Relaxed crystal structures

Nb3Si2 (P4/mbm), relaxed in r2SCAN:
{"group": "P4/mbm", "cell": {"a": 6.732, "c": 3.502}, "sites": [["Nb", "2a", 0, 0, 0], ["Nb", "4h", 0.1718, 0.6718, 0.5], ["Si", "4g", 0.3729, 0.8729, 0]]}

Hf4NbN5 (I4/m), relaxed in r2SCAN:
{"group": "I4/m", "cell": {"a": 7.131, "c": 4.502}, "sites": [["Hf", "8h", 0.2002, 0.3919, 0], ["Nb", "2a", 0, 0, 0], ["N", "2b", 0, 0, 0.5], ["N", "8h", 0.1015, 0.6907, 0]]}

Hf4NbN5 (I4/m), relaxed in PBEsol:
{"group": "I4/m", "cell": {"a": 7.087, "c": 4.476}, "sites": [["Hf", "8h", 0.2001, 0.3934, 0], ["Nb", "2a", 0, 0, 0], ["N", "2b", 0, 0, 0.5], ["N", "8h", 0.101, 0.6933, 0]]}

Ta2NbC2 (C2/c), relaxed in r2SCAN:
{"group": "C2/c", "cell": {"a": 5.452, "b": 9.318, "c": 5.45, "beta": 110.62}, "sites": [["Ta", "4e", 0, 0.0746, 0.25], ["Ta", "4e", 0, 0.7489, 0.25], ["Nb", "4e", 0, 0.4236, 0.25], ["C", "8f", 0.2472, 0.0827, 1.0001]]}

Ta2NbC2 (R-3m), relaxed in r2SCAN:
{"group": "R-3m", "cell": {"a": 3.145, "c": 22.413}, "sites": [["Nb", "3a", 0, 0, 0], ["Ta", "6c", 0, 0, 0.2209], ["C", "6c", 0, 0, 0.393]]}

Nb3SiC (Cmcm), relaxed in r2SCAN:
{"group": "Cmcm", "cell": {"a": 3.336, "b": 10.416, "c": 8.289}, "sites": [["Nb", "4c", 0, 0.0565, 0.25], ["Nb", "8f", 0, 0.364, 0.0545], ["Si", "4c", 0, 0.7454, 0.25], ["C", "4a", 0, 0, 0]]}

Nb3Ge2 (P4/mbm), relaxed in r2SCAN:
{"group": "P4/mbm", "cell": {"a": 6.85, "c": 3.566}, "sites": [["Nb", "2a", 0, 0, 0], ["Nb", "4h", 0.1685, 0.6685, 0.5], ["Ge", "4g", 0.3673, 0.8673, 0]]}
